Relaxed structures from a DFT study of the aqueous cleavage of the Si-O bond of Si(OSiH3)F2-OSiH3 (a cluster model of SiO2) by H2PO4⁻; 3 further explicit waters

They can include metastable forms and fragments. Learned potentials proposed many of the starting structures.

The reactants' complex (2 F, 14 H, 9 O, 1 P and 3 Si atoms, charge -1, singlet), relaxed in B3LYP-D4 in a continuum of water:
29
pbc="F F F"
F 0.398 -4.588 -0.657
Si 0.216 -3.03 -0.315
F -0.732 -3.086 0.982
O 1.677 -2.504 0.034
Si 2.665 -1.279 0.568
O -0.551 -2.404 -1.564
Si -1.536 -1.213 -2.169
O -1.128 -0.796 2.587
P -0.71 0.351 1.54
O 0.085 1.365 2.313
O -0.067 -0.267 0.327
O -2.142 0.952 1.148
O -1.888 2.647 -0.891
O 0.71 1.893 -1.237
O 1.819 3.009 1.068
H 2.699 -0.163 -0.395
H 4.014 -1.894 0.631
H 2.281 -0.84 1.923
H -2.17 -1.805 -3.371
H -2.584 -0.855 -1.194
H -0.738 -0.042 -2.575
H -2.1 1.591 0.374
H -2.402 2.382 -1.669
H 1.176 2.402 -0.535
H 1.537 3.916 1.259
H 1.184 2.43 1.568
H -0.943 2.445 -1.121
H -1.278 -1.657 2.157
H 0.509 1.038 -0.787

The products' complex (2 F, 14 H, 9 O, 1 P and 3 Si atoms, charge -1, singlet), relaxed in B3LYP-D4 in a continuum of water:
29
pbc="F F F"
F 2.703 -2.171 -0.551
Si 1.23 -1.378 -0.964
F 1.37 -1.982 -2.483
O 1.9 0.11 -0.696
Si 3.399 0.667 -0.305
O -0.888 1.834 0.902
Si 0.2 1.488 2.108
O -0.338 -0.666 -1.386
P -0.889 0.45 -2.299
O -2.461 0.372 -2.113
O -0.421 1.843 -1.702
O -0.54 0.385 -3.737
O 0.423 -2.257 0.207
O -2.07 -2.074 1.265
O -3.009 0.28 0.478
H 4.422 0.19 -1.267
H 3.341 2.146 -0.364
H 3.785 0.254 1.067
H -0.31 1.98 3.413
H 1.447 2.203 1.763
H 0.447 0.032 2.212
H -2.756 0.332 -1.154
H -0.529 1.906 -0.707
H 0.997 -2.846 0.718
H -1.16 -2.127 0.876
H -2.728 -0.62 0.817
H -1.936 -2.109 2.224
H -3.895 0.455 0.831
H -1.732 1.303 0.847

An intermediate (2 F, 14 H, 9 O, 1 P and 3 Si atoms, charge -1, singlet), relaxed in B3LYP-D4 in a continuum of water:
29
pbc="F F F"
F 1.298 1.407 -0.761
Si -0.042 1.153 0.363
F -1.298 0.833 1.466
O 0.484 2.42 1.279
Si 1.72 3.506 1.162
O -1.12 1.354 -0.869
Si -1.017 1.713 -2.475
O 0.707 -1.726 -1.443
P 1.417 -1.463 -0.077
O 2.797 -0.79 -0.468
O 1.657 -2.664 0.758
O 0.567 -0.398 0.688
O -0.486 -3.423 2.316
O -2.378 -1.729 1.233
O -1.785 -2.221 -1.338
H 1.601 4.41 2.331
H 1.617 4.309 -0.08
H 3.037 2.828 1.208
H -2.408 1.768 -2.987
H -0.273 0.67 -3.22
H -0.372 3.03 -2.69
H 2.656 0.128 -0.787
H 0.32 -3.179 1.803
H -1.721 -2.318 1.68
H -0.265 -3.228 3.239
H -2.067 -2.02 -0.399
H -2.04 -0.824 1.38
H -0.309 -1.926 -1.411
H -2.296 -1.62 -1.901

An intermediate (2 F, 14 H, 9 O, 1 P and 3 Si atoms, charge -1, singlet), relaxed in B3LYP-D4 in a continuum of water:
29
pbc="F F F"
F 0.039 2.494 -1.509
Si 0.071 1.262 -0.455
F -0.135 2.317 0.855
O 1.504 0.698 0.117
Si 2.585 1.059 1.318
O 0.397 0.121 -1.915
Si 1.788 -0.822 -2.127
O -1.026 -1.876 0.318
P -2.177 -0.812 0.026
O -2.847 -1.213 -1.258
O -3.039 -0.607 1.238
O -1.394 0.564 -0.217
O -0.074 -1.551 2.764
O -1.571 -0.329 -3.375
O -1.451 0.82 2.996
H 3.752 0.174 1.11
H 1.988 0.797 2.647
H 3.003 2.477 1.223
H 1.923 -1.826 -1.055
H 2.977 0.046 -2.219
H 1.554 -1.499 -3.423
H -1.989 0.482 -3.704
H -0.441 -0.652 2.959
H -1.013 1.454 2.4
H 0.886 -1.47 2.862
H -2.167 -0.674 -2.641
H -0.408 -0.025 -2.587
H -0.612 -1.787 1.232
H -2.123 0.379 2.42

An intermediate (2 F, 14 H, 9 O, 1 P and 3 Si atoms, charge -1, singlet), relaxed in B3LYP-D4 in a continuum of water:
29
pbc="F F F"
F 1.671 1.132 0.946
Si 0.263 0.577 0.176
F 0.851 1.117 -1.335
O -1.192 -0.081 -0.547
Si -2.581 0.736 -0.885
O -0.576 2.028 0.545
Si -0.15 3.549 0.941
O 1.612 -2.748 -1.731
P 0.819 -2.46 -0.397
O -0.723 -2.568 -0.734
O 1.233 -3.445 0.641
O 1.08 -0.991 -0.016
O 1.331 -0.679 -3.319
O -0.323 -0.111 1.881
O 1.039 -2.043 3
H -3.321 1.153 0.33
H -3.438 -0.229 -1.626
H -2.359 1.912 -1.76
H 0.35 3.639 2.339
H -1.356 4.408 0.827
H 0.899 4.095 0.04
H -0.55 0.576 2.528
H 0.245 -0.81 2.346
H -1.111 -1.626 -0.734
H 0.548 -0.735 -3.888
H 1.508 -2.006 -2.413
H 1.183 -2.635 2.22
H 1.122 0.02 -2.659
H 1.926 -1.774 3.284

An intermediate (2 F, 14 H, 9 O, 1 P and 3 Si atoms, charge -1, singlet), relaxed in B3LYP-D4 in a continuum of water:
29
pbc="F F F"
F 0.956 1.538 -1.514
Si 0.843 0.705 -0.034
F 2.217 1.479 0.557
O -0.212 1.822 0.685
Si -1.841 1.875 0.786
O 0.927 -0.339 1.523
Si 2.012 -0.121 2.802
O -1.746 -1.101 -2.567
P -0.756 -1.601 -1.421
O 0.551 -2.087 -2.027
O -1.515 -2.592 -0.581
O -0.446 -0.313 -0.573
O -0.712 1.111 -3.634
O 2.083 -0.559 -0.758
O -0.92 -1.991 1.942
H -2.197 3.119 1.516
H -2.398 0.723 1.543
H -2.495 1.922 -0.547
H 1.599 -1.129 3.804
H 3.389 -0.388 2.344
H 1.88 1.237 3.363
H 1.605 -1.248 -1.365
H 0.139 -1.019 1.682
H -0.112 1.35 -2.895
H -1.363 1.83 -3.672
H -1.404 -0.285 -3.04
H 2.804 -0.153 -1.266
H -1.673 -1.509 2.319
H -1.218 -2.277 1.029

An intermediate (2 F, 14 H, 9 O, 1 P and 3 Si atoms, charge -1, singlet), relaxed in B3LYP-D4 in a continuum of water:
29
pbc="F F F"
F 0.946 1.621 -1.498
Si 0.884 0.726 -0.038
F 2.216 1.542 0.624
O -0.192 1.845 0.692
Si -1.816 1.903 0.801
O 0.877 -0.305 1.585
Si 1.95 -0.097 2.867
O -1.756 -1.015 -2.607
P -0.874 -1.497 -1.393
O 0.483 -2.038 -1.987
O -1.628 -2.527 -0.621
O -0.508 -0.253 -0.556
O -0.706 1.166 -3.601
O 1.972 -0.495 -0.708
O -0.979 -2.018 1.971
H -2.165 3.144 1.543
H -2.388 0.755 1.555
H -2.489 1.968 -0.524
H 1.533 -1.102 3.872
H 3.331 -0.367 2.422
H 1.823 1.261 3.433
H 1.253 -1.484 -1.566
H 0.106 -0.979 1.718
H -0.071 1.389 -2.883
H -0.16 1.013 -4.387
H -1.379 -0.195 -3.069
H 2.77 -0.114 -1.1
H -1.733 -1.572 2.39
H -1.298 -2.273 1.066

A reactant or product on its own (2 F, 5 H, 5 O, 1 P and 2 Si atoms, singlet), relaxed in B3LYP-D4 in a continuum of water:
15
pbc="F F F"
O -2.839 -0.589 -0.246
P -1.837 0.48 -0.244
O -0.98 0.658 1.071
O -2.502 1.863 -0.596
O -0.68 0.284 -1.302
Si 0.932 0.111 -1.44
F 1.58 1.559 -1.513
F 1.188 -0.552 -2.857
O 1.582 -0.748 -0.285
Si 1.704 -1.453 1.219
H -1.478 0.702 1.907
H -1.914 2.64 -0.594
H 2.877 -2.35 1.171
H 0.468 -2.217 1.485
H 1.898 -0.387 2.224
